Relaxed structures: P-421m BaSe3(100) on F-43m InP(111)B

2 cells of BaSe3(100) on 4 of InP(111)B, with [01-1] along [10-1]; the film is strained by −1.4% and −1.6% in the plane and +1.5% along its normal. The learned potential PET-MAD placed the film on the substrate, for up to three pairs of terminations. DFT then relaxed up to 6 Å on each side of the interface, with the rest of the substrate held and the rest of the film rigid, and the same atoms of each slab alone.

The interface (14 Ba, 28 In, 28 P and 42 Se atoms), relaxed in r2SCAN+rVV10:
112
Lattice="8.3241 0 0 -4.162 7.2089 0 0 0 61.44" pbc="T T F"
In 4.173 2.575 6.503
In -2.222 5.916 6.502
In 2.248 5.921 6.501
P 0.015 0.289 6.619
P -1.818 3.456 6.618
P 1.844 3.461 6.615
P 0.013 7.205 6.686
In 0.009 0.018 9.206
In -2.058 3.595 9.206
In 2.071 3.595 9.204
In 0.01 7.208 9.296
P 2.083 1.206 10.094
P 6.259 1.204 10.095
P 0.007 4.796 10.095
P 4.169 4.805 10.075
In 2.081 1.202 12.635
In 6.243 1.202 12.635
In 0 4.806 12.635
In 4.162 4.806 12.635
P 0 2.403 13.484
P 4.162 2.403 13.484
P -2.081 6.007 13.484
P 2.081 6.007 13.484
In 0 2.403 16.033
In 4.162 2.403 16.033
In -2.081 6.007 16.033
In 2.081 6.007 16.033
P 0 0 16.883
P 4.162 0 16.883
P -2.081 3.604 16.883
P 2.081 3.604 16.883
In 0 0 19.431
In 4.162 0 19.431
In -2.081 3.604 19.431
In 2.081 3.604 19.431
P 2.081 1.202 20.281
P 6.243 1.202 20.281
P 0 4.806 20.281
P 4.162 4.806 20.281
In 2.081 1.202 22.829
In 6.243 1.202 22.829
In 0 4.806 22.829
In 4.162 4.806 22.829
P 2.074 6.01 23.628
P 0.01 2.398 23.726
P 4.155 2.401 23.69
P -2.076 6.007 23.683
In 1.87 6.104 26.142
In -1.906 6.106 26.237
In 4.104 2.267 26.25
In 0.004 2.424 26.302
P 6.19 3.63 26.934
P 4.142 7.132 26.896
P 2.093 3.698 27.069
P 4.169 0.027 27.424
Se 3.892 6.782 29.128
Se 6.116 3.443 29.169
In 2.517 4.427 29.447
Se 3.723 2.518 30.843
Se 1 6.036 30.922
Ba -2.412 5.619 31.45
Ba -0.74 1.79 31.451
Se 2.294 1.399 32.513
Se 0.266 4.691 32.748
Se 3.377 6.406 33.437
Se 5.434 2.903 33.512
Ba 4.474 0.012 34.888
Se -3.121 6.006 34.949
Se -1.075 2.385 35.001
Ba 2.44 3.604 34.954
Se 1.578 0.65 36.344
Se -0.503 4.254 36.344
Se 4.655 2.523 37.208
Se 2.574 6.128 37.208
Ba -0.699 1.796 38.63
Se 2.784 2.959 38.625
Ba -2.78 5.4 38.63
Se 0.704 6.564 38.625
Se 2.221 1.138 40.052
Se 0.14 4.742 40.052
Se 5.384 2.873 40.916
Se 3.303 6.478 40.916
Se -1.062 2.436 42.325
Ba 2.418 3.602 42.336
Se -3.143 6.04 42.325
Ba 0.337 7.206 42.336
Se 1.578 0.65 43.758
Se -0.503 4.254 43.758
Se 4.655 2.523 44.621
Se 2.574 6.128 44.621
Ba -0.699 1.796 46.043
Se 2.784 2.959 46.038
Ba -2.78 5.4 46.043
Se 0.704 6.564 46.038
Se 2.221 1.138 47.466
Se 0.14 4.742 47.466
Se 5.384 2.873 48.33
Se 3.303 6.478 48.33
Se -1.059 2.412 49.698
Se -3.14 6.017 49.698
Ba 4.521 0.013 49.772
Ba 2.44 3.618 49.772
Se 1.57 0.658 51.105
Se -0.511 4.262 51.105
Se 4.512 2.461 52.194
Se 2.431 6.065 52.194
Ba -0.652 1.811 53.224
Ba -2.733 5.415 53.224
Se 2.599 2.869 53.634
Se 0.518 6.473 53.634
Se 2.029 0.994 54.947
Se -0.052 4.599 54.947

The strained slab of P-421m BaSe3(100) alone (14 Ba and 42 Se atoms), relaxed in r2SCAN+rVV10:
56
Lattice="8.3241 0 0 -4.162 7.2089 0 0 0 38.4" pbc="T T F"
Se 4.881 2.605 6.594
Se 2.799 6.213 6.596
Se 2.98 3.061 7.909
Se 0.897 6.668 7.912
Ba -0.721 1.746 8.306
Ba -2.806 5.348 8.304
Se 2.371 1.196 9.343
Se 0.288 4.801 9.342
Se 5.404 2.855 10.424
Se 3.323 6.46 10.423
Se -1.046 2.406 11.833
Ba 2.408 3.577 11.759
Se -3.127 6.012 11.831
Ba 0.325 7.181 11.755
Se 1.582 0.66 13.204
Se -0.499 4.264 13.204
Se 4.659 2.533 14.067
Se 2.578 6.138 14.067
Ba -0.695 1.805 15.489
Se 2.789 2.969 15.484
Ba -2.776 5.41 15.489
Se 0.708 6.573 15.484
Se 2.225 1.148 16.912
Se 0.144 4.752 16.912
Se 5.388 2.883 17.776
Se 3.307 6.488 17.776
Ba 4.503 0.007 19.195
Se -1.058 2.445 19.184
Ba 2.422 3.612 19.195
Se -3.139 6.05 19.184
Se 1.582 0.66 20.618
Se -0.499 4.264 20.618
Se 4.659 2.533 21.481
Se 2.578 6.138 21.481
Ba -0.695 1.805 22.903
Se 2.789 2.969 22.898
Ba -2.776 5.41 22.903
Se 0.708 6.573 22.898
Se 2.225 1.148 24.325
Se 0.144 4.752 24.325
Se 5.388 2.883 25.189
Se 3.307 6.488 25.189
Ba 4.525 0.023 26.631
Se -1.055 2.422 26.557
Ba 2.444 3.628 26.631
Se -3.136 6.027 26.557
Se 1.574 0.668 27.965
Se -0.507 4.272 27.965
Se 4.516 2.471 29.053
Se 2.435 6.075 29.053
Ba -0.648 1.821 30.084
Ba -2.729 5.425 30.084
Se 2.603 2.878 30.493
Se 0.522 6.483 30.493
Se 2.033 1.004 31.806
Se -0.048 4.609 31.806

The interface (14 Ba, 28 In, 28 P and 42 Se atoms), relaxed in r2SCAN+rVV10:
112
Lattice="8.3241 0 0 -4.162 7.2089 0 0 0 64" pbc="T T F"
P -2.079 6.01 7.174
In -2.077 3.839 8.742
In -3.952 7.098 8.749
In -0.203 7.091 8.749
P 6.247 1.202 9.332
In 2.088 3.614 9.633
P 2.087 1.191 9.923
P -0.014 4.817 9.922
P 4.189 4.822 9.924
In 6.242 1.203 12.112
In 2.081 1.203 12.448
In 0.002 4.806 12.448
In 4.161 4.806 12.449
P 0 2.403 13.208
P 4.162 2.403 13.208
P -2.081 6.007 13.208
P 2.081 6.007 13.208
In 0 2.403 15.757
In 4.162 2.403 15.757
In -2.081 6.007 15.757
In 2.081 6.007 15.757
P 0 0 16.607
P 4.162 0 16.607
P -2.081 3.604 16.607
P 2.081 3.604 16.607
In 0 0 19.155
In 4.162 0 19.155
In -2.081 3.604 19.155
In 2.081 3.604 19.155
P 2.081 1.202 20.005
P 6.243 1.202 20.005
P 0 4.806 20.005
P 4.162 4.806 20.005
In 2.081 1.202 22.554
In 6.243 1.202 22.554
In 0 4.806 22.554
In 4.162 4.806 22.554
P 0 2.403 23.403
P 4.162 2.403 23.403
P -2.081 6.007 23.403
P 2.081 6.007 23.403
In 4.18 2.44 25.938
In 2.106 5.982 25.932
In -0.044 2.403 25.97
In -2.134 6.005 25.964
P 0.006 7.207 26.645
P 2.072 3.582 26.796
P 8.29 0.007 26.853
P -2.095 3.629 26.891
In 4.313 0.125 29.131
In 2.213 3.655 29.34
In 3.969 7.196 29.428
In 6.098 3.626 29.477
P 2.076 1.134 29.953
Se 0.048 4.906 30.226
P 6.153 1.262 30.441
P 4.095 4.88 30.496
Se 2.636 0.507 32.064
Ba 1.589 6.462 33.121
Se -0.879 3.923 33.22
Ba 4.186 3.175 33.294
Se 0.581 0.925 33.427
Se 4.466 6.108 34.599
Se 6.767 2.209 34.706
Se 1.583 4.018 35.302
Se 3.648 0.483 35.383
Ba -1.422 4.796 36.724
Se 3.442 3.605 36.794
Se 1.327 7.187 36.834
Ba 0.703 1.2 36.902
Se 6.048 1.823 38.237
Se 3.966 5.428 38.237
Se 2.881 0.092 39.101
Se 0.8 3.697 39.101
Se 1.011 0.528 40.518
Ba 3.77 2.969 40.523
Se -1.07 4.133 40.518
Ba 1.689 6.573 40.523
Se 6.69 2.311 41.945
Se 4.609 5.916 41.945
Se 3.61 0.442 42.809
Se 1.529 4.047 42.809
Se 5.488 0.004 44.217
Ba 0.644 1.171 44.228
Se 3.408 3.609 44.217
Ba -1.437 4.775 44.228
Se 6.048 1.823 45.651
Se 3.966 5.428 45.651
Se 2.881 0.092 46.514
Se 0.8 3.697 46.514
Se 1.011 0.528 47.931
Ba 3.77 2.969 47.936
Se -1.07 4.133 47.931
Ba 1.689 6.573 47.936
Se 6.69 2.311 49.358
Se 4.609 5.916 49.358
Se 3.61 0.442 50.223
Se 1.529 4.047 50.223
Se 3.41 3.586 51.59
Se 1.329 7.19 51.59
Ba 0.666 1.187 51.664
Ba -1.415 4.791 51.664
Se 6.039 1.831 52.998
Se 3.958 5.436 52.998
Se 2.738 0.03 54.087
Se 0.657 3.634 54.087
Ba 3.817 2.984 55.117
Ba 1.736 6.589 55.117
Se 0.826 0.438 55.526
Se -1.255 4.042 55.526
Se 6.498 2.168 56.839
Se 4.418 5.772 56.839
